Relaxed crystal structures

PtGe (Pnma), relaxed in rev-vdW-DF2:
{"group": "Pnma", "cell": {"a": 5.817, "b": 3.727, "c": 6.136}, "sites": [["Pt", "4c", 0.0003, 0.25, 0.1925], ["Ge", "4c", 0.3129, 0.25, 0.9119]]}

Pr2Ga (Pnma), relaxed in rev-vdW-DF2:
{"group": "Pnma", "cell": {"a": 6.7, "b": 5.186, "c": 9.753}, "sites": [["Pr", "4c", 0.0138, 0.25, 0.1945], ["Pr", "4c", 0.1849, 0.25, 0.5824], ["Ga", "4c", 0.213, 0.25, 0.9007]]}

Pr2Th3 (R-3m), relaxed in rev-vdW-DF2:
{"group": "R-3m", "cell": {"a": 3.572, "c": 44.298}, "sites": [["Pr", "6c", 0, 0, 0.2026], ["Th", "3a", 0, 0, 0], ["Th", "6c", 0, 0, 0.3978]]}

HfCu (P4/nmm), relaxed in rev-vdW-DF2:
{"group": "P4/nmm", "origin": 2, "cell": {"a": 3.255, "c": 6.291}, "sites": [["Hf", "2c", 0.25, 0.25, 0.1568], ["Cu", "2c", 0.25, 0.25, 0.5992]]}

HfCu (Cmcm), relaxed in rev-vdW-DF2:
{"group": "Cmcm", "cell": {"a": 3.186, "b": 10.246, "c": 4.107}, "sites": [["Hf", "4c", 0, 0.1539, 0.25], ["Cu", "4c", 0, 0.4278, 0.25]]}

HfCu (P21/m), no spin, relaxed in rev-vdW-DF2:
{"group": "P2_1/m", "cell": {"a": 3.187, "b": 4.106, "c": 5.341, "beta": 106.48}, "sites": [["Hf", "2e", 0.1522, 0.25, 0.3077], ["Cu", "2e", 0.4287, 0.25, 0.8556]]}

Rh2In5 (C2/m), relaxed in rev-vdW-DF2:
{"group": "C2/m", "cell": {"a": 9.696, "b": 4.044, "c": 8.015, "beta": 113.64}, "sites": [["Rh", "4i", 0.3484, 0, 0.7865], ["In", "2a", 0, 0, 0], ["In", "4i", 0.1224, 0, 0.4379], ["In", "4i", 0.3508, 0, 0.1852]]}

Rh2In5 (P63/mmc), relaxed in rev-vdW-DF2:
{"group": "P6_3/mmc", "cell": {"a": 8.698, "c": 8.542}, "sites": [["Rh", "2d", "1/3", "2/3", 0.75], ["Rh", "6h", 0.1301, 0.2602, 0.25], ["In", "2a", 0, 0, 0], ["In", "6h", 0.466, 0.932, 0.25], ["In", "12k", 0.1964, 0.3928, 0.9446]]}
